Relaxed structures from a DFT study of these cases:
- tetrakis(dimethylamido)hafnium adsorbed on a full inhibitor layer of 3-hexyne (bound by hexyne → C6H9* + H*; 2.6 per nm²) on bare C54-TiSi2(001)
- the reaction Hf(NMe2)4 → C8H23HfN4* + H* (by C-H scission; Hf(NMe2)4 = tetrakis(dimethylamido)hafnium) at a full inhibitor layer of 3-hexyne (bound by hexyne → C6H9* + H*; 2.6 per nm²) on bare C54-TiSi2(001)
- the reaction Hf(NMe2)4 → Hf(NMe2)3* + NMe2* (Hf(NMe2)4 = tetrakis(dimethylamido)hafnium) at a full inhibitor layer of 3-hexyne (bound by hexyne → C6H9* + H*; 2.6 per nm²) on bare C54-TiSi2(001)
- tetrakis(dimethylamido)hafnium adsorbed on a full inhibitor layer of 3-hexyne (bound by hexyne → C6H9* + H*; 2.6 per nm²), less one molecule per cell, on bare C54-TiSi2(001)
- the reaction Hf(NMe2)4 → C8H23HfN4* + H* (by C-H scission; Hf(NMe2)4 = tetrakis(dimethylamido)hafnium) at a full inhibitor layer of 3-hexyne (bound by hexyne → C6H9* + H*; 2.6 per nm²), less one molecule per cell, on bare C54-TiSi2(001)

They can include metastable forms and reference structures, such as a clean host or a free molecule. Learned potentials proposed many of the starting structures, and made any amorphous part.

A slab (C32H64HfN4Si64Ti32), relaxed in r2SCAN+rVV10 with the first 48 atoms held:
197
Lattice="12.5473 0 0 -1.763 12.492 0 0 0 30" pbc="T T F"
Si 4.962 0.254 6
Ti 2.242 0.781 6
Si 12.07 1.307 6
Si 9.447 1.816 6
Ti 6.727 2.342 6
Si 4.008 2.869 6
Si 1.384 3.377 6
Ti 11.212 3.904 6
Si 8.493 4.43 6
Si 5.869 4.939 6
Ti 3.15 5.465 6
Si 0.43 5.992 6
Si 10.354 6.5 6
Ti 7.634 7.027 6
Si 4.915 7.553 6
Si 2.292 8.062 6
Ti -0.428 8.588 6
Si 9.4 9.115 6
Si 6.776 9.623 6
Ti 4.057 10.15 6
Si 1.338 10.676 6
Si -1.286 11.184 6
Ti 8.542 11.711 6
Si 5.822 12.238 6
Ti 0 0 8.127
Si 9.828 0.527 8.127
Si 7.204 1.035 8.127
Ti 4.485 1.562 8.127
Si 1.765 2.088 8.127
Si 11.689 2.596 8.127
Ti 8.97 3.123 8.127
Si 6.25 3.65 8.127
Si 3.627 4.158 8.127
Ti 0.907 4.684 8.127
Si 10.735 5.211 8.127
Si 8.112 5.719 8.127
Ti 5.392 6.246 8.127
Si 2.673 6.773 8.127
Si 0.049 7.281 8.127
Ti 9.877 7.808 8.127
Si 7.158 8.334 8.127
Si 4.534 8.842 8.127
Ti 1.815 9.369 8.127
Si -0.905 9.896 8.127
Si 9.019 10.404 8.127
Ti 6.299 10.931 8.127
Si 3.58 11.457 8.127
Si 0.956 11.965 8.127
Si 3.514 0.517 10.246
Si 9.92 4.181 10.242
Si 1.819 5.701 10.248
Si 10.825 8.858 10.223
Ti 0.024 10.934 10.236
Ti 6.259 0.022 10.326
Si 0.879 1.032 10.271
Ti 10.75 1.563 10.268
Si 8.003 2.127 10.313
Si 5.396 2.619 10.323
Ti 2.667 3.117 10.255
Si -0.001 3.659 10.264
Ti 7.195 4.685 10.348
Si 4.428 5.19 10.263
Ti -0.846 6.244 10.276
Si 8.959 6.788 10.284
Si 6.36 7.236 10.319
Ti 3.612 7.793 10.25
Si 0.939 8.346 10.289
Ti 8.09 9.343 10.295
Si 5.38 9.874 10.273
Si 2.774 10.362 10.295
Si 9.841 11.481 10.286
Si 7.213 11.963 10.284
Si 2.992 1.688 12.324
Si 10.419 3.06 12.325
Si 3.927 6.366 12.321
Si 11.339 7.74 12.305
Si 0.4 9.625 12.35
Si 11.011 0.257 12.422
Ti 8.406 0.774 12.443
Ti 0.38 2.286 12.398
Si 2.161 4.402 12.392
Si -0.297 4.928 12.419
Ti 9.591 5.572 12.376
Si 6.278 5.854 12.442
Ti 1.384 7.006 12.41
Si 8.927 8.147 12.411
Ti 10.407 10.216 12.39
Si 7.718 10.654 12.416
Si 4.928 11.119 12.371
Ti 2.228 11.626 12.426
Si -0.348 12.225 12.356
Si 5.403 1.21 12.472
Si 8.043 3.478 12.453
Ti 4.678 3.774 12.502
Ti 5.955 8.582 12.473
Si 3.375 8.952 12.501
H 5.62 11.995 13.541
H 4.944 0.103 13.628
H 0.122 6.125 13.603
H 6.967 9.835 13.584
H 3.131 4.019 13.654
C 8.422 6.897 13.714
C 12.282 0.66 13.757
C 7.453 2.33 13.778
C -1.438 11.818 13.849
C 6.007 2.309 13.889
C 6.98 6.853 13.862
C 2.134 8.582 13.891
C 1.508 9.906 13.858
H 9.11 1.012 14.345
H 10.294 5.953 14.294
H 0.056 2.716 14.426
C 10.833 10.795 14.741
C 1.753 11.003 14.682
C 8.392 1.779 14.817
C 5.191 2.866 14.847
C 9.412 6.5 14.775
H 5.125 7.241 14.801
C 6.185 7.492 14.792
H -1.017 9.966 14.826
H 0.975 11.756 14.769
C -0.14 1.681 14.852
H 4.152 2.542 14.866
H 9.127 2.528 15.149
H 1.064 4.726 15.056
H 2.604 6.859 15.09
H 9.946 7.355 15.218
C 2.365 7.921 15.244
H 1.944 1.32 15.297
H 8.35 4.728 15.333
H 11.458 1.854 15.376
H 3.743 10.571 15.397
H 8.995 11.603 15.513
H 6.994 0.364 15.667
H -0.669 4.908 15.726
H 0.276 7.57 15.673
C 0.995 1.398 15.834
C 8.86 5.555 15.83
H 3.24 8.345 15.76
H 7.725 8.599 15.789
C 9.797 10.924 15.82
C 2.814 11.027 15.751
C 0.397 4.825 15.907
C 7.762 1.062 16.005
C 5.637 3.696 16.012
H 6.704 3.904 15.967
H 5.118 4.661 16.029
C 6.689 8.294 15.951
H 9.347 9.956 16.049
H 3.037 12.058 16.033
C 1.139 8.046 16.147
H 6.091 9.197 16.1
H 0.887 9.093 16.319
H 0.833 0.46 16.366
H 2.729 4.144 16.421
H 9.658 5.134 16.449
H 8.146 6.054 16.486
H 8.517 0.494 16.553
H 1.087 2.205 16.563
H 7.301 1.77 16.694
H 2.511 10.492 16.66
H 10.214 11.311 16.762
H 6.641 7.724 16.889
H 5.426 3.197 16.967
N 0.861 4.813 17.145
H 1.301 7.571 17.12
H 10.242 2.287 17.35
C 2.318 4.705 17.265
H 2.777 5.7 17.266
H 10.879 6.862 17.293
H -1.126 8.449 17.826
H 11.838 2.352 18.108
H 8.502 3.896 18.071
H 2.584 4.194 18.191
C 10.91 7.536 18.159
C 10.767 2.522 18.287
H 9.869 7.791 18.405
N 10.517 3.891 18.706
Hf -0.376 5.016 18.904
H 10.44 1.795 19.044
C 9.113 4.14 18.95
H 8.95 5.191 19.195
N -0.955 6.906 19.279
H 8.743 3.53 19.786
H 1.873 6.045 20.139
H -0.258 8.688 20.173
C -0.83 7.783 20.42
N 0.683 4.333 20.469
H 2.77 4.638 20.727
C 1.815 5.176 20.81
H 10.733 8.11 20.783
H -0.306 2.586 21.047
H -0.323 7.273 21.241
H 1.448 2.552 21.309
C 0.553 3.19 21.343
H 1.738 5.568 21.834
H 0.409 3.497 22.388

A slab (C32H64HfN4Si64Ti32), relaxed in r2SCAN+rVV10 with the first 48 atoms held:
197
Lattice="12.5473 0 0 -1.763 12.492 0 0 0 30" pbc="T T F"
Si 4.962 0.254 6
Ti 2.242 0.781 6
Si 12.07 1.307 6
Si 9.447 1.816 6
Ti 6.727 2.342 6
Si 4.008 2.869 6
Si 1.384 3.377 6
Ti 11.212 3.904 6
Si 8.493 4.43 6
Si 5.869 4.939 6
Ti 3.15 5.465 6
Si 0.43 5.992 6
Si 10.354 6.5 6
Ti 7.634 7.027 6
Si 4.915 7.553 6
Si 2.292 8.062 6
Ti -0.428 8.588 6
Si 9.4 9.115 6
Si 6.776 9.623 6
Ti 4.057 10.15 6
Si 1.338 10.676 6
Si -1.286 11.184 6
Ti 8.542 11.711 6
Si 5.822 12.238 6
Ti 0 0 8.127
Si 9.828 0.527 8.127
Si 7.204 1.035 8.127
Ti 4.485 1.562 8.127
Si 1.765 2.088 8.127
Si 11.689 2.596 8.127
Ti 8.97 3.123 8.127
Si 6.25 3.65 8.127
Si 3.627 4.158 8.127
Ti 0.907 4.684 8.127
Si 10.735 5.211 8.127
Si 8.112 5.719 8.127
Ti 5.392 6.246 8.127
Si 2.673 6.773 8.127
Si 0.049 7.281 8.127
Ti 9.877 7.808 8.127
Si 7.158 8.334 8.127
Si 4.534 8.842 8.127
Ti 1.815 9.369 8.127
Si -0.905 9.896 8.127
Si 9.019 10.404 8.127
Ti 6.299 10.931 8.127
Si 3.58 11.457 8.127
Si 0.956 11.965 8.127
Si 3.514 0.525 10.245
Si 9.92 4.165 10.24
Ti 3.614 7.794 10.244
Si 10.856 8.849 10.212
Ti 0.031 10.929 10.228
Ti 6.26 0.023 10.326
Si 0.885 1.013 10.267
Ti 10.761 1.548 10.258
Si 8.003 2.129 10.314
Si 5.392 2.623 10.329
Ti 2.66 3.13 10.27
Si 0.008 3.647 10.25
Ti 7.194 4.682 10.344
Si 4.426 5.188 10.258
Si 1.798 5.72 10.26
Ti -0.846 6.249 10.289
Si 8.963 6.772 10.289
Si 6.37 7.233 10.323
Si 0.934 8.347 10.307
Ti 8.108 9.334 10.311
Si 5.388 9.871 10.269
Si 2.775 10.358 10.297
Si 9.847 11.471 10.276
Si 7.218 11.969 10.277
Si 2.986 1.686 12.324
Si 10.384 3.004 12.307
Si -0.326 4.789 12.341
Si 3.934 6.372 12.299
Si 11.002 0.234 12.418
Ti 0.369 2.246 12.382
Si 2.152 4.467 12.411
Ti 9.628 5.55 12.38
Si 6.283 5.845 12.442
Si 11.401 7.73 12.376
Si 8.979 8.092 12.407
Si 0.397 9.663 12.352
Ti 10.414 10.194 12.363
Si 7.697 10.671 12.405
Si 4.963 11.137 12.37
Ti 2.232 11.634 12.422
Si -0.345 12.211 12.354
Ti 8.407 0.786 12.451
Si 5.397 1.22 12.47
Si 8.031 3.5 12.466
Ti 4.647 3.786 12.519
Ti 1.382 7.035 12.478
Ti 5.984 8.594 12.483
Si 3.412 9.02 12.463
H 4.929 0.114 13.627
H -0.214 7.157 13.616
H 7.006 9.83 13.599
H 5.599 12.024 13.563
H 3.06 4.026 13.693
C 8.438 6.857 13.713
C 12.272 0.627 13.753
C 7.453 2.354 13.79
C 2.147 8.663 13.801
C -1.435 11.789 13.839
C 6.004 2.306 13.892
C 6.996 6.844 13.855
C 1.49 9.967 13.865
H 9.104 1.018 14.347
H 10.302 5.927 14.325
H 0.038 2.679 14.436
H 2.027 6.661 14.614
C 10.84 10.762 14.73
C 1.76 11.025 14.72
C 8.396 1.797 14.82
C 5.181 2.856 14.848
C 9.415 6.477 14.792
H 5.145 7.26 14.78
C 6.206 7.506 14.775
H -0.985 9.959 14.843
H 1.023 11.816 14.81
C -0.164 1.641 14.853
H 4.144 2.522 14.863
H 0.757 4.796 14.887
C 2.195 7.716 14.974
H 9.142 2.538 15.143
H 9.94 7.34 15.231
H 1.919 1.309 15.33
H 11.428 1.813 15.365
H 8.379 4.695 15.37
H 3.204 7.654 15.406
H 3.643 10.319 15.492
H 8.961 11.522 15.457
H 0.152 7.915 15.648
H 6.995 0.396 15.688
C 0.958 1.357 15.85
C 0.206 4.801 15.822
H 11.671 4.879 15.79
H 7.757 8.576 15.792
C 9.784 10.882 15.791
C 2.825 10.985 15.781
H 6.67 3.946 15.947
C 8.853 5.549 15.856
C 6.713 8.299 15.94
H 3.24 11.983 15.939
C 7.772 1.087 16.016
C 5.615 3.687 16.016
H 9.368 9.904 16.039
H 2.576 3.994 16.052
H 5.052 4.625 16.063
C 1.16 8.004 16.058
H 6.138 9.218 16.079
H 0.804 0.403 16.354
H 1.274 9.013 16.449
H 9.639 5.168 16.514
H 8.106 6.05 16.473
H 8.529 0.509 16.554
H 1.019 2.146 16.601
H 7.329 1.8 16.711
H 2.441 10.643 16.75
H 10.172 11.308 16.729
H 2.741 5.58 16.817
C 2.281 4.591 16.921
H 1.248 7.302 16.89
H 6.638 7.732 16.879
H 5.452 3.165 16.968
N 0.823 4.702 16.991
H 10.322 2.071 17.41
H 10.963 6.85 17.388
H 2.672 4.117 17.822
H -0.925 8.36 18.01
H 8.596 3.75 18.069
H 11.9 2.125 18.202
C 10.831 2.329 18.349
C 11.086 7.447 18.3
H 10.08 7.735 18.64
N 10.608 3.72 18.713
C 9.208 4.004 18.946
Hf -0.249 4.802 18.852
H 10.469 1.642 19.127
H 9.065 5.064 19.163
N -0.742 6.699 19.32
H 8.822 3.422 19.795
H 2.12 5.729 19.89
N 0.932 4.03 20.284
H 3.042 4.285 20.331
H 0.143 8.362 20.281
C 2.112 4.837 20.534
C -0.485 7.487 20.505
H 1.742 2.196 20.948
H -0.029 2.276 20.893
H 11.127 7.861 20.946
C 0.873 2.849 21.114
H 0.023 6.887 21.261
H 2.151 5.193 21.573
H 0.857 3.109 22.182

A slab (C24H40Si64Ti32), relaxed in r2SCAN+rVV10 with the first 48 atoms held:
160
Lattice="12.5473 0 0 -1.763 12.492 0 0 0 25" pbc="T T F"
Si 4.962 0.254 6
Ti 2.242 0.781 6
Si 12.07 1.307 6
Si 9.447 1.816 6
Ti 6.727 2.342 6
Si 4.008 2.869 6
Si 1.384 3.377 6
Ti 11.212 3.904 6
Si 8.493 4.43 6
Si 5.869 4.939 6
Ti 3.15 5.465 6
Si 0.43 5.992 6
Si 10.354 6.5 6
Ti 7.634 7.027 6
Si 4.915 7.553 6
Si 2.292 8.062 6
Ti -0.428 8.588 6
Si 9.4 9.115 6
Si 6.776 9.623 6
Ti 4.057 10.15 6
Si 1.338 10.676 6
Si -1.286 11.184 6
Ti 8.542 11.711 6
Si 5.822 12.238 6
Ti 0 0 8.127
Si 9.828 0.527 8.127
Si 7.204 1.035 8.127
Ti 4.485 1.562 8.127
Si 1.765 2.088 8.127
Si 11.689 2.596 8.127
Ti 8.97 3.123 8.127
Si 6.25 3.65 8.127
Si 3.627 4.158 8.127
Ti 0.907 4.684 8.127
Si 10.735 5.211 8.127
Si 8.112 5.719 8.127
Ti 5.392 6.246 8.127
Si 2.673 6.773 8.127
Si 0.049 7.281 8.127
Ti 9.877 7.808 8.127
Si 7.158 8.334 8.127
Si 4.534 8.842 8.127
Ti 1.815 9.369 8.127
Si -0.905 9.896 8.127
Si 9.019 10.404 8.127
Ti 6.299 10.931 8.127
Si 3.58 11.457 8.127
Si 0.956 11.965 8.127
Si 3.52 0.511 10.246
Si 9.916 4.184 10.242
Si 1.811 5.713 10.234
Ti 3.605 7.793 10.242
Si 10.826 8.867 10.223
Ti 0.024 10.926 10.242
Ti 6.261 0.025 10.328
Si 0.887 1.011 10.261
Ti 10.758 1.561 10.263
Si 8.002 2.138 10.319
Si 5.395 2.616 10.329
Ti 2.663 3.127 10.27
Si 0.002 3.661 10.257
Ti 7.189 4.691 10.344
Si 4.431 5.19 10.259
Ti -0.841 6.244 10.26
Si 8.965 6.782 10.301
Si 6.363 7.234 10.325
Si 0.93 8.343 10.27
Ti 8.09 9.343 10.307
Si 5.379 9.876 10.273
Si 2.772 10.358 10.305
Si 9.84 11.479 10.286
Si 7.216 11.969 10.288
Si 3.001 1.674 12.317
Si 10.403 3.039 12.304
Si 3.942 6.377 12.303
Si 11.325 7.742 12.299
Si 11.016 0.267 12.424
Ti 0.383 2.26 12.362
Si 2.164 4.489 12.404
Si -0.291 4.816 12.383
Ti 9.661 5.587 12.414
Ti 1.408 7.046 12.377
Si 8.929 8.13 12.427
Si 0.406 9.615 12.363
Ti 10.406 10.215 12.401
Si 7.722 10.668 12.424
Si 4.955 11.143 12.374
Ti 2.229 11.63 12.441
Si -0.346 12.225 12.363
Ti 8.413 0.799 12.455
Si 5.401 1.205 12.486
Si 8.039 3.525 12.464
Ti 4.647 3.781 12.509
Si 6.278 5.846 12.454
Ti 5.972 8.596 12.483
Si 3.393 8.994 12.466
H 6.989 9.842 13.594
H 5.615 12.022 13.557
H 4.935 0.091 13.659
H 3.06 4.033 13.681
C 8.428 6.871 13.735
C 2.062 8.631 13.75
C 12.296 0.688 13.752
C 7.456 2.38 13.781
C 6.006 2.315 13.884
C 6.985 6.855 13.868
C 1.442 9.959 13.87
C -1.436 11.84 13.864
H 9.082 1.01 14.346
H 0.059 2.763 14.364
H 10.308 6.007 14.402
H 1.744 6.548 14.352
C -0.131 1.74 14.823
C 8.396 1.82 14.811
C 5.175 2.875 14.827
C 9.403 6.541 14.839
H 5.124 7.271 14.782
C 6.185 7.522 14.776
C 1.927 7.574 14.814
H -1.056 9.989 14.845
C 10.814 10.835 14.763
C 1.767 10.975 14.75
H 4.146 2.523 14.852
H 1.065 11.795 14.876
H 9.16 2.548 15.108
H 1.952 1.4 15.295
H 11.463 1.922 15.336
H 2.877 7.388 15.33
H 9.889 7.433 15.26
H -0.158 7.909 15.281
H 8.495 4.705 15.497
H 3.633 10.174 15.456
H 8.988 11.679 15.518
H 6.993 0.451 15.727
C 0.999 1.5 15.821
H 6.586 4.158 15.815
C 0.793 7.806 15.809
H 7.723 8.624 15.782
C 2.821 10.818 15.809
C 9.78 10.995 15.838
C 8.869 5.631 15.936
C 6.681 8.339 15.929
C 7.772 1.152 16.029
C 5.582 3.762 15.96
H 4.896 4.609 16.047
H 6.094 9.254 16.049
H 9.32 10.037 16.085
H 3.245 11.784 16.086
H 0.832 0.587 16.392
H 0.957 8.715 16.389
H 1.083 2.336 16.517
H 8.051 6.101 16.482
H 0.708 6.964 16.499
H 8.528 0.601 16.591
H 9.659 5.38 16.646
H 7.329 1.895 16.691
H 2.415 10.367 16.722
H 10.205 11.393 16.769
H 5.553 3.232 16.919
H 6.605 7.79 16.876

A slab (C32H64HfN4Si64Ti32, net moment 0.8 μB), relaxed in r2SCAN+rVV10 with the first 48 atoms held:
197
Lattice="12.5473 0 0 -1.763 12.492 0 0 0 30" pbc="T T F"
Si 4.962 0.254 6
Ti 2.242 0.781 6
Si 12.07 1.307 6
Si 9.447 1.816 6
Ti 6.727 2.342 6
Si 4.008 2.869 6
Si 1.384 3.377 6
Ti 11.212 3.904 6
Si 8.493 4.43 6
Si 5.869 4.939 6
Ti 3.15 5.465 6
Si 0.43 5.992 6
Si 10.354 6.5 6
Ti 7.634 7.027 6
Si 4.915 7.553 6
Si 2.292 8.062 6
Ti -0.428 8.588 6
Si 9.4 9.115 6
Si 6.776 9.623 6
Ti 4.057 10.15 6
Si 1.338 10.676 6
Si -1.286 11.184 6
Ti 8.542 11.711 6
Si 5.822 12.238 6
Ti 0 0 8.127
Si 9.828 0.527 8.127
Si 7.204 1.035 8.127
Ti 4.485 1.562 8.127
Si 1.765 2.088 8.127
Si 11.689 2.596 8.127
Ti 8.97 3.123 8.127
Si 6.25 3.65 8.127
Si 3.627 4.158 8.127
Ti 0.907 4.684 8.127
Si 10.735 5.211 8.127
Si 8.112 5.719 8.127
Ti 5.392 6.246 8.127
Si 2.673 6.773 8.127
Si 0.049 7.281 8.127
Ti 9.877 7.808 8.127
Si 7.158 8.334 8.127
Si 4.534 8.842 8.127
Ti 1.815 9.369 8.127
Si -0.905 9.896 8.127
Si 9.019 10.404 8.127
Ti 6.299 10.931 8.127
Si 3.58 11.457 8.127
Si 0.956 11.965 8.127
Si 3.516 0.523 10.243
Si 9.919 4.169 10.24
Ti 3.613 7.795 10.244
Si 10.856 8.849 10.212
Ti 0.03 10.928 10.229
Ti 6.26 0.025 10.327
Si 0.886 1.013 10.261
Ti 10.76 1.549 10.26
Si 8.002 2.13 10.315
Si 5.392 2.623 10.329
Ti 2.659 3.131 10.272
Si 0.006 3.651 10.251
Ti 7.192 4.683 10.344
Si 4.427 5.188 10.258
Si 1.797 5.721 10.259
Ti -0.846 6.248 10.29
Si 8.965 6.77 10.293
Si 6.369 7.232 10.324
Si 0.933 8.347 10.306
Ti 8.11 9.334 10.314
Si 5.388 9.873 10.269
Si 2.773 10.358 10.299
Si 9.849 11.472 10.276
Si 7.218 11.969 10.278
Si 2.99 1.682 12.318
Si 10.384 3.011 12.305
Si 3.934 6.372 12.297
Si 11.007 0.229 12.414
Ti 0.374 2.241 12.37
Si 2.149 4.471 12.418
Si -0.314 4.785 12.352
Ti 9.635 5.55 12.39
Si 6.281 5.846 12.443
Si 11.4 7.73 12.375
Si 8.977 8.087 12.412
Si 0.399 9.663 12.356
Ti 10.415 10.19 12.363
Si 7.699 10.672 12.408
Si 4.965 11.142 12.37
Ti 2.229 11.637 12.421
Si -0.352 12.214 12.357
Ti 8.408 0.788 12.451
Si 5.396 1.222 12.474
Si 8.029 3.504 12.463
Ti 4.643 3.788 12.517
Ti 1.383 7.041 12.476
Ti 5.984 8.596 12.483
Si 3.414 9.035 12.457
H 4.932 0.111 13.63
H -0.219 7.156 13.604
H 7.012 9.834 13.601
H 5.597 12.028 13.563
C 12.285 0.63 13.742
H 3.047 4.027 13.697
C 8.439 6.847 13.719
C 7.449 2.357 13.785
C 2.149 8.667 13.787
C -1.435 11.787 13.845
C 5.999 2.313 13.891
C 6.998 6.845 13.856
C 1.486 9.97 13.868
H 9.089 1.008 14.348
H 0.064 2.692 14.399
H 10.306 5.938 14.364
H 1.918 6.634 14.525
C 10.837 10.774 14.746
C 1.759 11.019 14.73
C -0.144 1.66 14.828
C 8.391 1.801 14.816
C 5.176 2.871 14.841
C 9.412 6.486 14.813
H 5.144 7.272 14.771
C 6.206 7.514 14.77
H -1.005 9.954 14.845
H 1.029 11.818 14.815
H 4.139 2.538 14.857
C 2.154 7.674 14.917
H 9.145 2.538 15.127
H 0.705 4.824 15.105
H 9.923 7.36 15.245
H 1.938 1.342 15.326
H 11.449 1.847 15.335
H 3.162 7.525 15.328
H 8.429 4.679 15.42
H 3.618 10.277 15.523
H 8.98 11.568 15.49
H 0.14 8.014 15.617
H 6.986 0.419 15.704
C 0.97 1.384 15.834
H 7.754 8.586 15.792
C 9.79 10.907 15.813
C 2.817 10.971 15.795
H 6.637 4.037 15.898
C 8.847 5.572 15.888
C 6.708 8.311 15.935
H 3.256 11.96 15.942
C 7.765 1.112 16.022
C 5.601 3.722 15.998
H 11.608 4.722 15.99
C 0.143 4.757 16.029
C 1.151 7.972 16.025
H 4.984 4.624 16.062
H 6.132 9.231 16.066
H 9.355 9.935 16.057
H 0.816 0.43 16.338
H 2.55 3.832 16.46
H 8.054 6.062 16.453
H 1.366 8.93 16.494
H 8.519 0.544 16.572
H 1.011 2.176 16.582
H 9.619 5.256 16.593
H 7.324 1.84 16.703
H 10.195 11.315 16.75
H 2.65 5.563 16.794
H 1.165 7.199 16.794
H 2.414 10.656 16.765
H 6.626 7.749 16.875
H 5.491 3.191 16.952
C 2.227 4.617 17.154
N 0.772 4.675 17.23
H 11.04 6.937 17.316
H 10.211 2.199 17.361
H -0.945 8.445 18.033
H 11.799 2.186 18.139
H 8.511 3.825 18.138
H 2.653 4.401 18.135
C 11.034 7.526 18.24
C 10.733 2.38 18.312
H 9.992 7.814 18.444
N 10.521 3.737 18.785
H 10.372 1.634 19.035
C 9.123 4.011 19.033
Hf -0.358 4.861 18.996
H 8.984 5.053 19.327
N -0.936 6.772 19.339
H 8.727 3.371 19.835
H 1.93 5.884 20.167
H -0.208 8.455 20.392
C -0.834 7.563 20.545
N 0.727 4.197 20.56
H 2.826 4.471 20.742
C 1.883 5.025 20.851
H 10.727 7.914 20.881
H -0.267 2.471 21.192
H 1.495 2.41 21.382
C 0.613 3.063 21.447
H -0.396 6.975 21.354
H 1.849 5.431 21.872
H 0.518 3.378 22.496

A slab (C26H54HfN4Si64Ti32), relaxed in r2SCAN+rVV10 with the first 48 atoms held:
181
Lattice="12.5473 0 0 -1.763 12.492 0 0 0 27.5" pbc="T T F"
Si 4.962 0.254 6
Ti 2.242 0.781 6
Si 12.07 1.307 6
Si 9.447 1.816 6
Ti 6.727 2.342 6
Si 4.008 2.869 6
Si 1.384 3.377 6
Ti 11.212 3.904 6
Si 8.493 4.43 6
Si 5.869 4.939 6
Ti 3.15 5.465 6
Si 0.43 5.992 6
Si 10.354 6.5 6
Ti 7.634 7.027 6
Si 4.915 7.553 6
Si 2.292 8.062 6
Ti -0.428 8.588 6
Si 9.4 9.115 6
Si 6.776 9.623 6
Ti 4.057 10.15 6
Si 1.338 10.676 6
Si -1.286 11.184 6
Ti 8.542 11.711 6
Si 5.822 12.238 6
Ti 0 0 8.127
Si 9.828 0.527 8.127
Si 7.204 1.035 8.127
Ti 4.485 1.562 8.127
Si 1.765 2.088 8.127
Si 11.689 2.596 8.127
Ti 8.97 3.123 8.127
Si 6.25 3.65 8.127
Si 3.627 4.158 8.127
Ti 0.907 4.684 8.127
Si 10.735 5.211 8.127
Si 8.112 5.719 8.127
Ti 5.392 6.246 8.127
Si 2.673 6.773 8.127
Si 0.049 7.281 8.127
Ti 9.877 7.808 8.127
Si 7.158 8.334 8.127
Si 4.534 8.842 8.127
Ti 1.815 9.369 8.127
Si -0.905 9.896 8.127
Si 9.019 10.404 8.127
Ti 6.299 10.931 8.127
Si 3.58 11.457 8.127
Si 0.956 11.965 8.127
Si 3.546 0.496 10.214
Ti 10.769 1.534 10.244
Si 9.942 4.15 10.248
Si 4.438 5.202 10.233
Si 1.806 5.729 10.208
Ti 3.604 7.798 10.2
Ti 6.268 0.027 10.297
Si 0.891 1.025 10.331
Si 8.019 2.127 10.318
Si 5.414 2.593 10.31
Ti 2.682 3.113 10.266
Si 0.012 3.617 10.28
Ti 7.195 4.673 10.348
Ti -0.846 6.241 10.265
Si 8.975 6.764 10.305
Si 6.365 7.24 10.313
Si 0.9 8.374 10.29
Si 10.822 8.907 10.28
Ti 8.092 9.341 10.315
Si 5.387 9.908 10.308
Si 2.765 10.355 10.298
Ti 0.034 10.948 10.261
Si 7.234 11.979 10.258
Si 9.824 11.468 10.359
Si 2.988 1.582 12.279
Si 10.382 2.913 12.292
Si 2.169 4.513 12.342
Si -0.324 4.825 12.343
Si 3.955 6.413 12.251
Si 7.637 10.731 12.346
Ti 8.433 0.787 12.449
Si 5.397 1.22 12.411
Ti 4.655 3.822 12.441
Ti 9.648 5.542 12.413
Si 6.283 5.865 12.425
Ti 1.389 7.015 12.355
Si 11.348 7.721 12.362
Si 8.948 8.077 12.433
Si 3.364 8.947 12.394
Si 0.33 9.693 12.438
Si 4.8 11.212 12.42
Ti 2.18 11.621 12.405
Si -0.488 12.242 12.426
Si 11.146 0.348 12.508
Si 8.041 3.498 12.494
Ti 5.917 8.568 12.461
Ti 0.391 2.305 12.615
Ti 10.371 10.278 12.651
H 6.827 9.888 13.485
H 5.621 11.99 13.539
H 3.125 4.159 13.586
C 2.045 8.529 13.703
C 7.366 2.336 13.755
C 5.918 2.351 13.795
C 8.41 6.845 13.759
C 1.608 9.907 13.834
C 6.965 6.842 13.876
H 1.912 6.461 14.342
H 10.27 5.915 14.4
H 8.872 0.942 14.493
H 4.049 2.717 14.645
C 5.089 3.018 14.67
H 5.067 7.168 14.694
C 2.174 10.856 14.663
N 0.254 2.407 14.764
C 6.125 7.405 14.809
C 2.091 7.485 14.793
N 10.203 10.618 14.829
H 1.673 11.812 14.777
C 8.13 1.717 14.888
H 10.694 2.444 14.947
C 9.353 6.41 14.855
H 11.463 4.037 14.979
H 11.128 8.712 14.988
H 8.109 10.914 14.976
H 2.305 2.837 15.081
H 8.621 9.237 15.055
Hf 0.258 0.164 15.215
H 3.11 7.366 15.18
H 3.932 9.755 15.162
C 11.563 2.991 15.303
H 1.223 4.212 15.284
H 8.4 4.546 15.341
H -0.355 10.058 15.347
H 6.404 0.549 15.429
H 8.815 2.42 15.373
H 9.834 7.249 15.375
C 8.887 10.253 15.358
H 3.447 1.221 15.516
C 1.33 3.131 15.453
C 11.168 9.7 15.459
H 0.081 7.458 15.593
C 3.254 10.478 15.631
C 5.469 3.861 15.845
H 6.521 4.135 15.816
C 7.249 1.024 15.924
H 4.884 4.785 15.866
C 8.791 5.419 15.865
C 1.1 7.619 15.944
H 3.846 11.335 15.944
H 9.822 0.09 16.047
C 6.484 8.052 16.112
H 6.128 9.087 16.165
H 7.557 8.06 16.292
N 1.933 0.037 16.387
H 11.57 2.969 16.398
H 1.152 8.606 16.404
H 7.79 0.261 16.481
C 3.169 0.791 16.475
H 1.295 2.956 16.537
H 7.984 5.856 16.452
H 10.947 9.565 16.526
H 2.859 10.003 16.539
H 8.883 10.303 16.456
H 6.856 1.748 16.637
H 9.575 5.087 16.55
H 1.315 6.871 16.71
H 4.001 0.15 16.787
H 5.275 3.338 16.79
N 11.683 0.485 16.919
H 6.008 7.517 16.943
C 10.245 0.431 16.987
H 9.818 1.423 17.203
H 3.097 1.607 17.211
H 0.828 10.745 17.326
C 0.137 11.581 17.496
H -0.862 11.176 17.651
H 8.129 12.245 17.782
H 0.695 1.216 18.14
C 12.171 1.034 18.172
H 11.672 1.989 18.398
H 0.439 12.073 18.43
H 11.954 0.362 19.017
